Relaxed surfaces of Pb3Pd3Bi4 (Fmmm)

Miller indices refer to the conventional cell with roughly a = 9.6 Å, b = 9.6 Å, c = 44.5 Å. A slab's termination, or an adsorbate's site, needn't be the most stable one. Unless it was free, the lattice is the bulk crystal's, which may come from another functional.

A (001) slab (16 Bi, 12 Pb and 12 Pd atoms), relaxed in r2SCAN with the first 19 atoms held:
40
Lattice="6.7951 0 0 0.0197 6.795 0 0 0 35.5204" pbc="T T F"
Pd 0 0 6.665
Bi 1.753 1.748 7.717
Bi 5.046 1.754 7.743
Bi 1.769 5.041 7.743
Bi 5.062 5.047 7.717
Pd 3.398 0 9.404
Pd 0.01 3.398 9.404
Pb 5.686 1.112 10.891
Pb 2.292 2.285 10.918
Pb 4.523 4.51 10.918
Pb 1.129 5.683 10.891
Pd 3.398 0 12.424
Pd 0.01 3.398 12.424
Pb 1.115 1.112 13.93
Pb 5.7 5.683 13.93
Pb 4.516 2.285 13.958
Pb 2.298 4.51 13.958
Pd 3.398 0 15.447
Pd 0.01 3.398 15.447
Bi 1.744 1.739 17.128
Bi 5.071 5.056 17.128
Bi 5.121 1.679 17.161
Bi 1.694 5.116 17.161
Pd 3.407 3.398 18.839
Bi 1.686 1.681 20.575
Bi 5.05 1.75 20.595
Bi 1.765 5.045 20.595
Bi 5.129 5.114 20.575
Pd 3.398 0 22.306
Pd 0.01 3.398 22.306
Pb 5.679 1.119 23.834
Pb 2.29 2.283 23.821
Pb 4.525 4.512 23.821
Pb 1.136 5.676 23.834
Pd 3.398 0 25.345
Pd 0.01 3.398 25.345
Bi 1.589 1.585 26.985
Bi 4.985 1.815 26.981
Bi 1.83 4.98 26.981
Bi 5.226 5.21 26.985

A (001) slab with H added as an adsorbate (16 Bi, 1 H, 12 Pb and 12 Pd atoms), relaxed in r2SCAN with the first 21 atoms held:
41
Lattice="6.7951 0 0 0.0197 6.795 0 0 0 35.5204" pbc="T T F"
Bi 1.587 1.582 6.026
Bi 4.985 1.815 6.029
Bi 1.83 4.98 6.029
Bi 5.228 5.213 6.026
Pd 3.398 0 7.659
Pd 0.01 3.398 7.659
Pb 5.678 1.121 9.174
Pb 2.289 2.283 9.184
Pb 4.526 4.512 9.184
Pb 1.137 5.674 9.174
Pd 3.398 0 10.704
Pd 0.01 3.398 10.704
Bi 1.694 1.69 12.433
Bi 5.064 1.736 12.414
Bi 1.75 5.059 12.414
Bi 5.12 5.105 12.433
Pd 3.407 3.398 14.152
Bi 1.746 1.741 15.881
Bi 5.123 1.677 15.858
Bi 1.692 5.118 15.858
Bi 5.069 5.054 15.881
Pd 0.011 3.394 17.575
Pd 3.421 6.794 17.575
Pb 2.308 4.5 19.042
Pb 1.126 1.099 19.083
Pb 4.528 2.274 19.052
Pb 5.712 5.673 19.083
Pd 3.422 0 20.604
Pd 0.009 3.373 20.604
Pb 5.714 1.085 22.146
Pb 2.29 2.269 22.112
Pb 4.539 4.512 22.112
Pb 1.163 5.649 22.086
Pd 3.423 0.005 23.647
Pd 6.799 3.372 23.647
Bi 1.914 4.895 25.23
Bi 1.758 1.676 25.304
Bi 5.134 5.042 25.304
Bi 5.201 1.598 25.363
Pd 0.233 6.582 26.497
H 1.225 5.586 27.334

A (001) slab with H added as an adsorbate (16 Bi, 1 H, 12 Pb and 12 Pd atoms), relaxed in r2SCAN with the first 21 atoms held:
41
Lattice="6.7951 0 0 0.0197 6.795 0 0 0 35.5204" pbc="T T F"
Bi 1.587 1.582 6.026
Bi 4.985 1.815 6.029
Bi 1.83 4.98 6.029
Bi 5.228 5.213 6.026
Pd 3.398 0 7.659
Pd 0.01 3.398 7.659
Pb 5.678 1.121 9.174
Pb 2.289 2.283 9.184
Pb 4.526 4.512 9.184
Pb 1.137 5.674 9.174
Pd 3.398 0 10.704
Pd 0.01 3.398 10.704
Bi 1.694 1.69 12.433
Bi 5.064 1.736 12.414
Bi 1.75 5.059 12.414
Bi 5.12 5.105 12.433
Pd 3.407 3.398 14.152
Bi 1.746 1.741 15.881
Bi 5.123 1.677 15.858
Bi 1.692 5.118 15.858
Bi 5.069 5.054 15.881
Pd 3.398 0 17.567
Pd 0.01 3.398 17.567
Pb 4.521 2.28 19.047
Pb 2.294 4.515 19.047
Pb 1.116 1.113 19.098
Pb 5.699 5.682 19.098
Pd 3.398 0 20.593
Pd 0.01 3.398 20.593
Pb 5.68 1.118 22.11
Pb 2.274 2.268 22.135
Pb 4.541 4.528 22.135
Pb 1.135 5.677 22.11
Pd 3.398 0 23.678
Pd 0.01 3.398 23.678
Bi 5.054 1.746 25.297
Bi 1.761 5.049 25.297
Bi 1.743 1.738 25.351
Bi 5.072 5.057 25.351
Pd 0 0 26.47
H 0 0 28.067

A (001) slab with H added as an adsorbate (16 Bi, 1 H, 12 Pb and 12 Pd atoms), relaxed in r2SCAN with the first 21 atoms held:
41
Lattice="6.7951 0 0 0.0197 6.795 0 0 0 35.5204" pbc="T T F"
Bi 1.587 1.582 6.026
Bi 4.985 1.815 6.029
Bi 1.83 4.98 6.029
Bi 5.228 5.213 6.026
Pd 3.398 0 7.659
Pd 0.01 3.398 7.659
Pb 5.678 1.121 9.174
Pb 2.289 2.283 9.184
Pb 4.526 4.512 9.184
Pb 1.137 5.674 9.174
Pd 3.398 0 10.704
Pd 0.01 3.398 10.704
Bi 1.694 1.69 12.433
Bi 5.064 1.736 12.414
Bi 1.75 5.059 12.414
Bi 5.12 5.105 12.433
Pd 3.407 3.398 14.152
Bi 1.746 1.741 15.881
Bi 5.123 1.677 15.858
Bi 1.692 5.118 15.858
Bi 5.069 5.054 15.881
Pd 3.389 0.02 17.582
Pd 0.03 3.401 17.557
Pb 4.498 2.34 19.002
Pb 1.12 1.135 19.089
Pb 2.286 4.545 19.054
Pb 5.681 5.694 19.095
Pd 0.031 3.457 20.543
Pd 3.392 0.063 20.619
Pb 5.756 1.169 21.922
Pb 1.227 5.637 22.161
Pb 2.483 2.235 22.269
Pb 4.683 4.652 22.395
Pd 0.144 3.258 23.483
Pd 3.242 6.577 23.997
Pd 6.129 6.458 24.352
Bi 4.738 2.021 24.971
Bi 1.316 1.462 25.334
Bi 1.346 4.873 25.458
Bi 4.449 5.449 26.259
H 4.056 0.133 27.285

A (001) slab with CO added as an adsorbate (16 Bi, 1 C, 1 O, 12 Pb and 12 Pd atoms), relaxed in r2SCAN with the first 21 atoms held:
42
Lattice="6.7951 0 0 0.0197 6.795 0 0 0 35.5204" pbc="T T F"
Bi 1.587 1.582 6.026
Bi 4.985 1.815 6.029
Bi 1.83 4.98 6.029
Bi 5.228 5.213 6.026
Pd 3.398 0 7.659
Pd 0.01 3.398 7.659
Pb 5.678 1.121 9.174
Pb 2.289 2.283 9.184
Pb 4.526 4.512 9.184
Pb 1.137 5.674 9.174
Pd 3.398 0 10.704
Pd 0.01 3.398 10.704
Bi 1.694 1.69 12.433
Bi 5.064 1.736 12.414
Bi 1.75 5.059 12.414
Bi 5.12 5.105 12.433
Pd 3.407 3.398 14.152
Bi 1.746 1.741 15.881
Bi 5.123 1.677 15.858
Bi 1.692 5.118 15.858
Bi 5.069 5.054 15.881
Pd 3.397 0 17.574
Pd 0.009 3.398 17.574
Pb 4.517 2.285 19.038
Pb 2.296 4.512 19.039
Pb 1.113 1.111 19.081
Pb 5.7 5.685 19.081
Pd 3.396 0 20.594
Pd 0.01 3.399 20.594
Pb 5.684 1.115 22.121
Pb 2.277 2.274 22.122
Pb 4.535 4.524 22.122
Pb 1.129 5.683 22.125
Pd 3.396 0.001 23.632
Pd 6.804 3.399 23.632
Bi 1.698 1.697 25.3
Bi 5.078 1.722 25.29
Bi 1.738 5.072 25.295
Bi 5.113 5.102 25.3
Pd -0.001 0.001 26.705
C 0.04 6.774 28.655
O 0.059 6.756 29.795
